Relaxed point defects in ZnMg3O4 (P4/mmm)

Each is one defect in a periodic cell, named by the atoms that it adds and removes. Nearby atoms may have rearranged, and its site needn't be the most stable one. Unless it was free, the lattice is the bulk crystal's, which may come from another functional.

Mg in place of one O atom (Mg37O47Zn12, charge +1, atomic moments summing to 0.7 μB), loosely relaxed in r2SCAN:
96
Lattice="-5.9726 0 8.4397 -2.9863 5.9726 -8.4397 -2.9863 -5.9726 -8.4397" pbc="T T T"
O -5.977 -0.025 -14.644
Mg -5.973 -0.012 -12.616
O -4.477 1.493 -12.621
O -8.932 0 -10.625
O -5.97 0.002 -10.568
Mg -7.472 -1.49 -10.532
Mg -4.482 -1.49 -10.544
Mg -7.428 1.497 -10.545
Mg -4.488 1.495 -10.544
O -4.512 -4.459 -8.47
Zn -5.965 -2.968 -8.454
O -7.468 -1.478 -8.443
O -4.511 -1.434 -8.432
Zn -6.042 0.014 -8.436
Zn -9.189 0.137 -8.433
O -7.509 1.493 -8.438
O -4.512 1.496 -8.431
Zn -6.039 2.975 -8.438
O -4.513 4.429 -8.43
Zn -2.93 -2.488 -8.137
Zn -2.914 5.454 -8.098
Mg -7.475 -1.477 -6.354
Mg -4.474 -4.48 -6.345
O -8.931 -2.997 -6.287
O -5.946 -2.965 -6.338
Mg -4.532 -1.433 -6.275
O -8.976 0 -6.275
O -5.99 0.015 -6.292
O -2.986 -0.006 -6.316
Mg -7.485 1.494 -6.32
Mg -4.499 1.494 -6.32
O -8.977 2.983 -6.274
O -5.99 2.973 -6.292
O -2.986 2.994 -6.316
Mg -4.536 4.421 -6.268
O -2.985 -2.968 -6.233
Mg -10.372 -1.552 -6.242
Mg -10.449 1.489 -6.213
O -7.415 -4.478 -4.341
Mg -5.92 -2.94 -4.296
Mg -5.924 5.929 -4.293
O -4.472 -4.479 -4.227
Mg -8.938 -2.992 -4.238
Mg -2.984 -2.974 -4.184
O -10.429 -1.512 -4.187
O -7.459 -1.497 -4.217
O -4.474 -1.476 -4.221
Mg -8.943 -0.001 -4.185
Mg -5.984 0.015 -4.21
Mg -2.998 -0.008 -4.238
O -7.475 1.493 -4.203
O -4.472 1.493 -4.227
Mg -8.945 2.989 -4.188
Mg -5.985 2.971 -4.209
Mg -3 2.996 -4.236
O -7.459 4.484 -4.219
O -4.479 4.464 -4.214
Mg -7.211 -4.472 -2.469
O -5.939 -2.98 -2.197
O -5.958 0.008 -2.151
O -2.985 -0.004 -2.152
Mg -1.627 1.497 -2.239
O -5.959 2.978 -2.151
O -2.987 2.994 -2.155
O -8.905 -3.08 -2.142
O -2.98 -2.985 -2.132
Mg -7.434 -1.486 -2.109
Mg -4.481 -1.496 -2.094
Mg -1.49 -1.489 -2.103
O -8.957 -0.012 -2.113
Mg -7.443 1.493 -2.107
Mg -4.494 1.493 -2.127
O -8.956 3.001 -2.113
Mg -7.439 4.476 -2.108
Mg -8.682 -4.505 -0.705
Zn -6.209 -3.136 0.002
O -4.485 -1.51 -0.004
O -7.389 -1.324 0.007
Zn -5.909 0.015 -0.005
Zn -2.972 -0.01 -0.013
Zn -8.954 0.114 -0.008
O -7.441 1.488 0.001
O -4.457 1.492 -0.011
Zn -8.951 2.868 -0.01
Zn -5.906 2.963 -0.005
O -7.376 4.293 0.009
Mg -4.492 -1.51 2.084
O -5.947 0.009 2.149
O -2.961 -0.018 2.101
Mg -7.441 1.492 2.103
Mg -4.456 1.493 2.083
Mg -7.391 -1.441 2.185
O -7.446 -1.476 4.246
Mg -5.952 0.005 4.198
O -7.473 1.495 4.187
O -5.919 0.098 6.271

Mg in place of one O atom (Mg37O47Zn12, charge -1, atomic moments summing to 0.7 μB), relaxed in r2SCAN:
96
Lattice="-5.9726 0 8.4397 -2.9863 5.9726 -8.4397 -2.9863 -5.9726 -8.4397" pbc="T T T"
O -6.001 -0.068 -14.547
Mg -5.973 -0.014 -12.584
O -4.474 1.493 -12.613
O -8.914 -0.029 -10.672
O -5.953 -0.009 -10.564
Mg -7.475 -1.496 -10.528
Mg -4.451 -1.521 -10.532
Mg -7.441 1.493 -10.51
Mg -4.477 1.493 -10.536
O -4.67 -4.48 -8.555
Zn -5.943 -2.959 -8.457
Zn -9.368 0.247 -8.462
O -7.408 -1.531 -8.447
O -4.466 -1.431 -8.415
Zn -6.034 0 -8.435
O -7.413 1.492 -8.433
O -4.484 1.492 -8.433
Zn -6.033 2.984 -8.435
O -4.467 4.418 -8.415
Mg -4.453 -4.481 -6.366
Mg -7.472 -1.474 -6.369
Mg -7.501 1.493 -6.353
O -8.92 -3.002 -6.268
O -5.94 -2.973 -6.318
Mg -4.514 -1.444 -6.274
O -8.972 -0.006 -6.266
O -5.983 0.01 -6.282
O -2.987 0.004 -6.29
Mg -4.497 1.493 -6.326
O -8.973 2.993 -6.262
O -5.983 2.976 -6.281
O -2.988 2.982 -6.29
Mg -4.515 4.431 -6.274
Mg -10.37 -1.556 -6.24
Mg -10.499 1.492 -6.236
O -3.013 -2.919 -6.111
O -7.402 -4.48 -4.343
Mg -5.916 -2.946 -4.288
O -1.516 1.494 -4.282
Mg -5.917 5.932 -4.285
O -4.468 -4.48 -4.204
Mg -8.931 -2.997 -4.245
O -10.425 -1.516 -4.184
O -7.458 -1.491 -4.229
O -4.483 -1.465 -4.211
Mg -8.946 0 -4.2
Mg -5.988 0.01 -4.214
Mg -3.006 -0.012 -4.246
O -7.471 1.492 -4.21
O -4.484 1.493 -4.234
Mg -8.945 2.987 -4.199
Mg -5.987 2.976 -4.213
Mg -3.006 2.999 -4.246
O -7.458 4.478 -4.227
O -4.485 4.452 -4.208
Mg -2.987 -2.973 -4.145
Mg -7.212 -4.477 -2.447
Mg -1.655 1.493 -2.284
O -8.932 -3.098 -2.233
O -5.923 -2.956 -2.24
O -5.962 0.013 -2.17
O -3.001 -0.012 -2.194
O -5.962 2.972 -2.169
O -3 2.998 -2.194
O -2.966 -2.977 -2.125
Mg -7.44 -1.5 -2.097
Mg -4.487 -1.491 -2.091
Mg -1.464 -1.464 -2.092
O -8.952 -0.014 -2.142
Mg -7.444 1.493 -2.099
Mg -4.499 1.493 -2.131
O -8.952 3 -2.142
Mg -7.441 4.487 -2.094
Mg -8.786 -4.481 -0.711
Zn -6.369 -3.22 -0.023
O -4.428 -1.461 -0.009
O -7.374 -1.219 0.024
Zn -5.889 0.03 -0.004
Zn -2.958 -0.029 -0.018
Zn -8.949 0.098 -0.007
O -7.451 1.491 0.001
O -4.491 1.492 -0.014
Zn -8.948 2.887 -0.007
Zn -5.885 2.957 -0.004
O -7.372 4.199 0.025
Zn -8.803 -2.527 0.38
Zn -8.8 5.514 0.382
Mg -4.486 -1.513 2.072
O -2.956 -0.015 2.122
Mg -7.446 1.493 2.091
Mg -4.44 1.493 2.078
Mg -7.384 -1.43 2.201
O -5.934 0.015 2.172
Mg -5.945 0.011 4.195
O -7.439 -1.471 4.256
O -5.946 0.114 6.203

Zn in place of one O atom (Mg36O47Zn13, charge +4), loosely relaxed in r2SCAN:
96
Lattice="-5.9726 0 8.4397 -2.9863 5.9726 -8.4397 -2.9863 -5.9726 -8.4397" pbc="T T T"
O -5.924 0.025 -14.72
Mg -5.971 -0.01 -12.615
O -4.469 1.492 -12.573
Mg -7.453 -1.507 -10.557
O -8.948 0.016 -10.574
O -5.984 0.002 -10.551
Mg -7.421 1.492 -10.564
Mg -4.507 -1.464 -10.543
Mg -4.493 1.493 -10.525
O -4.436 -4.493 -8.392
Zn -5.997 -2.97 -8.448
O -7.462 -1.496 -8.443
O -4.559 -1.44 -8.442
Zn -8.871 -0.066 -8.437
Zn -6.008 0.025 -8.427
Zn -2.998 0.115 -8.445
O -7.594 1.496 -8.439
O -4.534 1.493 -8.423
Zn -3 2.875 -8.445
Zn -6.007 2.96 -8.427
O -4.558 4.424 -8.44
Zn -3.053 -2.492 -8.128
Zn -3.059 5.493 -8.136
O -2.985 -0.028 -6.354
O -2.985 3.011 -6.354
Mg -4.482 -4.481 -6.294
O -8.947 -2.981 -6.341
O -5.936 -2.969 -6.344
O -2.937 -3.015 -6.281
Mg -10.39 -1.522 -6.262
Mg -7.465 -1.491 -6.33
Mg -4.559 -1.417 -6.266
O -8.996 0.029 -6.325
O -6.011 0.017 -6.3
Mg -7.484 1.493 -6.291
Mg -4.51 1.493 -6.315
O -8.996 2.957 -6.326
O -6.01 2.968 -6.299
Mg -4.556 4.403 -6.268
Mg -10.419 1.492 -6.094
O -7.439 -4.479 -4.367
Mg -8.942 -2.986 -4.281
Mg -5.925 -2.941 -4.298
Mg -3 -0.012 -4.25
Mg -3 2.997 -4.251
Mg -5.925 5.925 -4.298
O -4.476 -4.481 -4.222
Mg -2.985 -2.98 -4.175
O -10.426 -1.509 -4.188
O -7.465 -1.506 -4.213
O -4.472 -1.486 -4.222
Mg -8.938 -0.009 -4.166
Mg -5.985 0.02 -4.201
O -7.483 1.492 -4.189
O -4.469 1.492 -4.226
Mg -8.939 2.994 -4.166
Mg -5.984 2.965 -4.202
O -7.466 4.492 -4.212
O -4.472 4.47 -4.222
Mg -7.197 -4.481 -2.517
Mg -1.668 1.49 -2.281
O -8.864 -3.073 -2.085
O -5.962 -3.002 -2.133
O -3 -2.99 -2.112
Mg -7.428 -1.48 -2.115
Mg -4.467 -1.481 -2.118
Mg -1.524 -1.524 -2.105
O -8.95 -0.028 -2.071
O -5.965 -0.004 -2.116
O -2.972 -0.005 -2.142
Mg -7.448 1.494 -2.104
Mg -4.499 1.493 -2.123
O -8.951 3.015 -2.072
O -5.964 2.99 -2.116
O -2.969 2.989 -2.141
Mg -7.427 4.467 -2.114
Zn -8.734 -4.472 -0.776
Zn -5.886 -2.918 0.002
O -7.391 -1.563 0
O -4.473 -1.492 -0.003
Zn -5.941 0.023 -0.009
Zn -3.014 -0.017 -0.009
O -7.441 1.495 0.001
O -4.43 1.495 -0.02
Zn -5.944 2.966 -0.008
O -7.395 4.555 0
Mg -4.478 -1.496 2.111
O -5.96 -0.005 2.098
O -2.951 -0.019 2.096
Mg -7.451 1.493 2.097
Mg -4.454 1.493 2.058
Mg -7.401 -1.463 2.182
Mg -5.955 -0.001 4.157
O -7.453 1.493 4.182
O -7.441 -1.479 4.253
O -5.878 0.093 6.353

Zn in place of one O atom (Mg36O47Zn13, charge -2), loosely relaxed in r2SCAN:
96
Lattice="-5.9726 0 8.4397 -2.9863 5.9726 -8.4397 -2.9863 -5.9726 -8.4397" pbc="T T T"
O -6.004 -0.02 -14.616
O -4.504 -1.491 -12.664
Mg -6 -0.013 -12.617
O -4.487 1.492 -12.567
O -8.95 -0.013 -10.702
Mg -7.485 -1.494 -10.574
Mg -4.489 -1.502 -10.583
O -5.974 -0.018 -10.58
Mg -7.502 1.494 -10.523
Mg -4.487 1.493 -10.531
O -4.749 -4.483 -8.45
Zn -3.066 -2.92 -8.467
Zn -3.071 5.904 -8.452
Zn -6.028 -2.981 -8.448
O -7.465 -1.492 -8.439
O -4.497 -1.495 -8.445
Zn -8.889 -0.06 -8.416
Zn -5.931 -0.01 -8.436
O -7.21 1.495 -8.435
O -4.413 1.491 -8.436
Zn -5.931 2.997 -8.437
O -4.497 4.478 -8.444
Mg -4.457 -4.481 -6.367
Mg -10.465 -1.462 -6.355
O -8.96 -2.984 -6.297
O -5.986 -2.969 -6.304
Mg -7.47 -1.484 -6.301
Mg -4.475 -1.491 -6.31
O -5.962 -0.008 -6.282
O -3.007 0.004 -6.283
Mg -7.483 1.493 -6.34
Mg -4.487 1.493 -6.318
O -5.963 2.994 -6.281
O -3.009 2.981 -6.282
Mg -4.478 4.475 -6.306
O -3.011 -2.972 -6.183
O -8.93 -0.024 -6.152
O -8.934 3.004 -6.16
Mg -10.439 1.486 -6.084
O -7.474 -4.479 -4.319
Mg -8.994 -2.965 -4.28
Mg -5.959 -2.974 -4.267
O -1.52 1.493 -4.256
O -4.486 -4.48 -4.224
Mg -3.011 -2.975 -4.181
O -7.456 -1.495 -4.22
O -4.484 -1.475 -4.225
O -1.515 -1.495 -4.225
Mg -8.939 -0.021 -4.165
Mg -5.981 0.002 -4.214
Mg -2.991 0.002 -4.229
O -7.453 1.493 -4.188
O -4.487 1.493 -4.221
Mg -8.941 3.005 -4.167
Mg -5.982 2.985 -4.213
Mg -2.992 2.984 -4.227
O -7.459 4.481 -4.221
O -4.489 4.461 -4.219
Mg -7.492 -4.471 -2.364
O -9.002 -2.961 -2.293
O -5.955 -2.967 -2.27
O -5.965 0.004 -2.16
O -3.01 -0.008 -2.163
O -5.966 2.984 -2.159
O -3.012 2.995 -2.161
O -2.986 -2.968 -2.143
Mg -7.466 -1.525 -2.09
Mg -4.495 -1.49 -2.14
Mg -1.5 -1.483 -2.142
O -8.972 -0.001 -2.147
Mg -7.462 1.494 -2.1
Mg -4.486 1.493 -2.125
Mg -1.487 1.494 -2.101
O -8.973 2.988 -2.147
Mg -7.468 4.514 -2.088
Zn -7.475 -4.477 -0.005
Zn -5.901 -2.931 0.004
O -4.481 -1.495 -0.001
O -7.476 -1.286 -0.001
Zn -8.953 0.029 0.001
Zn -5.993 0.025 -0.005
Zn -3.043 -0.008 -0.008
O -7.471 1.493 -0.002
O -4.561 1.495 -0.009
Zn -8.953 2.955 0.001
Zn -5.993 2.961 -0.005
O -7.477 4.271 -0.003
Mg -7.477 -1.527 2.083
Mg -4.486 -1.503 2.137
O -5.974 -0.003 2.143
O -3.002 -0.019 2.137
Mg -7.483 1.492 2.095
Mg -4.487 1.493 2.084
Mg -6.006 -0.019 4.162
Mg -2.976 -0.011 4.175
O -6.01 -0.017 6.154

Zn in place of one O atom (Mg36O47Zn13, charge -4), loosely relaxed in r2SCAN:
96
Lattice="-5.9726 0 8.4397 -2.9863 5.9726 -8.4397 -2.9863 -5.9726 -8.4397" pbc="T T T"
O -6.078 -0.086 -14.56
O -4.517 -1.484 -12.672
Mg -6.007 -0.018 -12.614
O -4.489 1.494 -12.574
O -8.857 -0.093 -10.767
Mg -7.473 -1.515 -10.585
Mg -4.483 -1.505 -10.583
O -5.953 -0.021 -10.585
Mg -7.542 1.499 -10.514
Mg -4.49 1.493 -10.534
Zn -8.921 -0.019 -8.478
O -4.782 -4.483 -8.448
Zn -6.025 -2.972 -8.444
Zn -3.04 -2.95 -8.401
O -7.462 -1.495 -8.441
O -4.505 -1.486 -8.442
Zn -5.936 -0.017 -8.441
O -7.177 1.495 -8.434
O -4.406 1.492 -8.438
Zn -5.934 3.003 -8.438
O -4.502 4.474 -8.445
Mg -4.412 -4.485 -6.376
Mg -10.468 -1.407 -6.374
O -8.961 -2.994 -6.3
O -6.009 -2.965 -6.303
Mg -7.477 -1.481 -6.301
Mg -4.489 -1.468 -6.298
O -5.957 -0.001 -6.279
O -3.01 0.023 -6.288
Mg -7.522 1.488 -6.348
Mg -4.491 1.494 -6.317
O -5.952 2.989 -6.276
O -3.009 2.965 -6.289
Mg -4.476 4.463 -6.301
O -3.105 -2.887 -6.123
O -8.876 -0.071 -6.099
Mg -10.436 1.484 -6.134
O -8.866 3.066 -6.101
O -7.471 -4.481 -4.314
Mg -8.995 -2.959 -4.289
Mg -5.951 -2.968 -4.275
O -1.526 1.493 -4.273
Mg -5.948 5.955 -4.274
O -4.486 -4.48 -4.226
Mg -3.024 -2.97 -4.175
O -7.444 -1.502 -4.213
O -1.531 -1.501 -4.236
O -4.487 -1.428 -4.222
Mg -8.937 -0.03 -4.155
Mg -5.989 0.001 -4.205
Mg -2.987 0.006 -4.235
O -7.446 1.493 -4.17
O -4.487 1.493 -4.22
Mg -8.938 3.009 -4.155
Mg -5.986 2.981 -4.206
Mg -2.984 2.984 -4.235
O -4.486 4.414 -4.222
O -7.443 4.487 -4.21
Mg -7.481 -4.473 -2.316
O -9.056 -2.913 -2.347
O -5.881 -2.906 -2.331
O -5.966 0.02 -2.153
O -3.022 -0.006 -2.166
O -5.965 2.965 -2.154
O -3.017 2.989 -2.163
O -2.972 -2.966 -2.145
Mg -7.465 -1.587 -2.069
Mg -4.499 -1.479 -2.143
Mg -1.508 -1.487 -2.148
O -8.974 0.009 -2.146
Mg -7.461 1.49 -2.091
Mg -4.481 1.492 -2.124
Mg -1.44 1.498 -2.087
O -8.973 2.975 -2.147
Mg -7.464 4.556 -2.083
Zn -7.481 -4.483 -0.007
Zn -5.924 -2.97 0.028
O -4.475 -1.491 0.001
O -7.476 -1.264 0.003
Zn -8.958 0.024 0
Zn -5.989 0.02 -0.007
Zn -3.039 -0.017 -0.007
Zn -0.054 -0.031 -0.023
O -7.47 1.494 -0.002
O -4.568 1.495 -0.008
Zn -8.957 2.961 0
Zn -5.988 2.97 -0.006
O -7.479 4.252 -0.007
Mg -7.482 -1.567 2.079
Mg -4.479 -1.498 2.144
O -5.975 0.009 2.141
O -3.016 -0.021 2.138
Mg -7.485 1.496 2.087
Mg -4.485 1.493 2.086
Mg -6.008 -0.022 4.151
O -6.078 -0.083 6.097

Zn in place of one O atom (Mg36O47Zn13, charge +3, atomic moments summing to 0.7 μB), loosely relaxed in r2SCAN:
96
Lattice="-5.9726 0 8.4397 -2.9863 5.9726 -8.4397 -2.9863 -5.9726 -8.4397" pbc="T T T"
O -5.946 0.002 -14.717
Mg -5.974 -0.01 -12.628
O -4.477 1.492 -12.604
O -5.952 -2.984 -10.569
Mg -7.457 -1.503 -10.555
O -8.943 0.009 -10.593
O -5.985 0.005 -10.565
Mg -7.427 1.493 -10.57
Mg -4.504 -1.468 -10.548
Mg -4.494 1.493 -10.537
Zn -5.985 -2.977 -8.45
O -4.387 -4.486 -8.438
O -7.471 -1.489 -8.445
O -4.563 -1.423 -8.441
Zn -8.917 -0.045 -8.448
Zn -6.021 0.025 -8.432
Zn -2.994 0.11 -8.445
O -7.575 1.494 -8.444
O -4.529 1.493 -8.427
Zn -2.995 2.878 -8.445
Zn -6.02 2.96 -8.432
O -4.562 4.407 -8.441
Zn -3.064 -2.508 -8.161
Zn -3.066 5.5 -8.165
Mg -4.476 -4.481 -6.323
O -8.949 -2.984 -6.325
O -5.94 -2.971 -6.348
O -2.959 -2.989 -6.277
Mg -10.4 -1.527 -6.27
Mg -7.47 -1.489 -6.338
Mg -4.547 -1.419 -6.267
O -8.997 0.021 -6.324
O -6.008 0.018 -6.295
O -2.987 -0.014 -6.336
Mg -7.488 1.493 -6.301
Mg -4.506 1.494 -6.314
O -6.008 2.969 -6.295
O -2.987 3 -6.336
Mg -4.546 4.406 -6.269
Mg -10.436 1.493 -6.154
O -7.436 -4.48 -4.355
Mg -8.947 -2.987 -4.26
Mg -5.926 -2.941 -4.296
Mg -5.926 5.927 -4.296
O -4.479 -4.48 -4.236
Mg -2.988 -2.978 -4.188
O -10.431 -1.509 -4.193
O -7.468 -1.504 -4.218
O -4.474 -1.48 -4.221
Mg -8.947 -0.005 -4.182
Mg -5.986 0.017 -4.201
Mg -2.991 0.002 -4.227
O -7.484 1.493 -4.196
O -4.474 1.493 -4.22
Mg -8.947 2.991 -4.181
Mg -5.986 2.969 -4.202
Mg -2.991 2.983 -4.228
O -7.469 4.49 -4.217
O -4.473 4.466 -4.221
Mg -7.217 -4.481 -2.497
O -5.957 -2.997 -2.153
Mg -1.583 1.492 -2.189
O -8.874 -3.072 -2.072
O -2.999 -2.992 -2.126
Mg -7.438 -1.486 -2.115
Mg -4.472 -1.485 -2.115
Mg -1.519 -1.519 -2.108
O -8.955 -0.021 -2.088
O -5.967 -0.001 -2.122
O -2.967 -0.003 -2.129
Mg -7.452 1.493 -2.107
Mg -4.485 1.493 -2.118
O -8.956 3.008 -2.088
O -5.967 2.987 -2.123
Mg -7.438 4.473 -2.115
Zn -8.517 -4.475 -0.638
Zn -5.931 -2.941 -0.008
O -7.408 -1.515 0.003
O -4.484 -1.498 -0.005
Zn -5.946 0.018 -0.007
Zn -3 -0.01 -0.011
O -7.446 1.494 0.002
O -4.438 1.494 -0.013
Zn -5.946 2.97 -0.007
O -7.409 4.502 0.004
O -6.011 -3.007 2.116
Mg -4.484 -1.497 2.102
O -5.964 -0.002 2.114
O -2.955 -0.017 2.092
Mg -7.452 1.494 2.107
Mg -4.464 1.493 2.066
Mg -7.413 -1.458 2.172
O -7.445 -1.478 4.247
Mg -5.961 0.001 4.18
O -7.449 1.493 4.209
O -5.887 0.087 6.368

Zn in place of one O atom (Mg36O47Zn13, charge -1, atomic moments summing to 0.8 μB), loosely relaxed in r2SCAN:
96
Lattice="-5.9726 0 8.4397 -2.9863 5.9726 -8.4397 -2.9863 -5.9726 -8.4397" pbc="T T T"
O -5.995 -0.009 -14.641
O -4.497 -1.489 -12.663
Mg -5.998 -0.015 -12.621
O -4.482 1.493 -12.569
O -8.959 -0.002 -10.663
Mg -7.479 -1.498 -10.575
Mg -4.491 -1.497 -10.582
O -5.974 -0.016 -10.578
Mg -7.485 1.495 -10.538
Mg -4.479 1.494 -10.531
O -4.746 -4.473 -8.451
Zn -6.048 -2.978 -8.452
Zn -3.134 -2.966 -8.464
O -7.466 -1.489 -8.439
O -4.491 -1.496 -8.444
Zn -8.828 -0.023 -8.416
Zn -5.906 -0.009 -8.438
O -7.212 1.486 -8.434
O -4.407 1.495 -8.437
Zn -5.91 2.993 -8.438
O -4.489 4.486 -8.444
Mg -10.465 -1.459 -6.351
Mg -4.475 -4.482 -6.347
O -8.968 -2.978 -6.311
O -5.986 -2.97 -6.31
Mg -7.47 -1.488 -6.301
Mg -4.479 -1.488 -6.309
O -5.963 -0.008 -6.286
O -2.999 -0.002 -6.299
Mg -7.468 1.494 -6.323
Mg -4.479 1.494 -6.322
O -5.963 2.994 -6.287
O -2.999 2.989 -6.3
Mg -4.479 4.476 -6.306
O -3.001 -2.985 -6.22
O -8.941 -0.011 -6.188
O -8.939 2.998 -6.178
Mg -10.442 1.49 -6.073
O -7.478 -4.48 -4.314
Mg -8.995 -2.965 -4.276
Mg -5.962 -2.972 -4.265
O -1.516 1.495 -4.253
O -4.487 -4.48 -4.222
Mg -3.011 -2.973 -4.185
O -7.463 -1.497 -4.221
O -4.484 -1.48 -4.225
O -1.514 -1.498 -4.226
Mg -8.938 -0.021 -4.166
Mg -5.979 0.002 -4.212
Mg -2.994 0.002 -4.235
O -7.458 1.492 -4.192
O -4.486 1.493 -4.222
Mg -8.939 3.008 -4.165
Mg -5.979 2.984 -4.211
Mg -2.994 2.985 -4.233
O -7.46 4.485 -4.219
O -4.49 4.467 -4.219
Mg -7.493 -4.477 -2.37
O -8.992 -2.975 -2.253
O -5.966 -2.978 -2.244
O -3.01 -0.008 -2.161
O -3.009 2.994 -2.161
O -2.988 -2.97 -2.137
Mg -7.468 -1.527 -2.094
Mg -4.493 -1.49 -2.139
Mg -1.504 -1.487 -2.143
O -8.964 -0.007 -2.132
O -5.974 -0.003 -2.145
Mg -7.464 1.493 -2.104
Mg -4.491 1.493 -2.122
Mg -1.505 1.492 -2.122
O -8.963 2.995 -2.131
O -5.973 2.989 -2.145
Mg -7.471 4.514 -2.093
Zn -7.477 -4.481 -0.001
Zn -5.848 -2.971 0.014
O -4.484 -1.503 -0.001
O -7.484 -1.383 -0.002
Zn -8.941 0.014 0
Zn -6.005 0.004 -0.006
Zn -3.059 -0.007 -0.013
Zn -0.144 -0.018 -0.02
O -7.47 1.493 -0.003
O -4.564 1.492 -0.007
Zn -8.937 2.978 -0.001
Zn -6.003 2.977 -0.006
O -7.465 4.37 -0.002
Mg -7.476 -1.528 2.088
Mg -4.484 -1.5 2.139
O -5.983 -0.009 2.127
O -3 -0.017 2.129
Mg -7.481 1.493 2.097
Mg -4.495 1.493 2.088
Mg -6.009 -0.021 4.162
Mg -2.977 -0.014 4.18
O -6.008 -0.013 6.176

Zn in place of one O atom (Mg36O47Zn13, charge -3, atomic moments summing to 0.6 μB), relaxed in r2SCAN:
96
Lattice="-5.9726 0 8.4397 -2.9863 5.9726 -8.4397 -2.9863 -5.9726 -8.4397" pbc="T T T"
O -6.046 -0.056 -14.588
O -4.509 -1.489 -12.669
Mg -6.004 -0.015 -12.616
O -4.487 1.493 -12.576
O -8.9 -0.058 -10.737
Mg -7.481 -1.503 -10.58
Mg -4.487 -1.503 -10.584
O -5.963 -0.019 -10.583
Mg -7.519 1.493 -10.518
Mg -4.488 1.493 -10.535
O -4.766 -4.483 -8.45
Zn -6.027 -2.976 -8.447
Zn -3.057 -2.942 -8.448
O -7.461 -1.494 -8.44
O -4.498 -1.493 -8.444
Zn -8.903 -0.044 -8.44
Zn -5.932 -0.014 -8.437
O -7.194 1.495 -8.435
O -4.408 1.491 -8.438
Zn -5.931 3.001 -8.438
O -4.498 4.477 -8.445
Mg -4.44 -4.48 -6.367
Mg -10.467 -1.438 -6.361
O -8.961 -2.99 -6.297
O -5.997 -2.968 -6.302
Mg -7.473 -1.483 -6.3
Mg -4.479 -1.483 -6.304
O -5.958 -0.006 -6.281
O -3.007 0.014 -6.285
Mg -7.505 1.493 -6.347
Mg -4.489 1.493 -6.319
O -5.958 2.992 -6.28
O -3.008 2.973 -6.286
Mg -4.478 4.469 -6.303
O -3.059 -2.929 -6.148
O -8.902 -0.05 -6.132
Mg -10.449 1.493 -6.115
O -8.902 3.037 -6.133
O -7.473 -4.48 -4.308
Mg -8.993 -2.964 -4.282
Mg -5.956 -2.971 -4.269
O -1.523 1.493 -4.262
Mg -5.956 5.957 -4.269
O -4.486 -4.48 -4.223
Mg -3.017 -2.971 -4.176
O -7.451 -1.498 -4.215
O -4.487 -1.452 -4.223
O -1.523 -1.497 -4.229
Mg -8.94 -0.022 -4.164
Mg -5.984 0.002 -4.211
Mg -2.99 0.003 -4.232
O -7.45 1.493 -4.182
O -4.487 1.493 -4.221
Mg -8.94 3.008 -4.164
Mg -5.984 2.984 -4.211
Mg -2.99 2.983 -4.232
O -4.486 4.438 -4.222
O -7.452 4.483 -4.215
Mg -7.483 -4.479 -2.33
O -9.03 -2.935 -2.314
O -5.914 -2.931 -2.297
O -5.966 0.013 -2.158
O -3.015 -0.006 -2.165
O -5.966 2.973 -2.158
O -3.015 2.992 -2.163
O -2.977 -2.967 -2.144
Mg -7.466 -1.548 -2.084
Mg -4.495 -1.483 -2.142
Mg -1.501 -1.484 -2.145
O -8.972 0.004 -2.148
Mg -7.462 1.493 -2.096
Mg -4.484 1.493 -2.125
Mg -1.468 1.493 -2.098
O -8.972 2.982 -2.148
Mg -7.466 4.533 -2.084
Zn -7.471 -4.478 -0.003
Zn -5.915 -2.944 0
O -4.476 -1.492 0
O -7.473 -1.278 -0.001
Zn -8.954 0.025 0.001
Zn -5.991 0.024 -0.004
Zn -3.042 -0.013 -0.007
Zn -0.074 -0.044 -0.009
O -7.471 1.493 -0.002
O -4.565 1.495 -0.007
Zn -8.953 2.96 0.001
Zn -5.99 2.964 -0.005
O -7.474 4.264 -0.003
Mg -7.48 -1.547 2.079
Mg -4.486 -1.503 2.141
O -5.974 0.004 2.143
O -3.01 -0.02 2.139
Mg -7.484 1.494 2.093
Mg -4.487 1.493 2.09
Mg -6.007 -0.022 4.158
O -6.044 -0.05 6.126
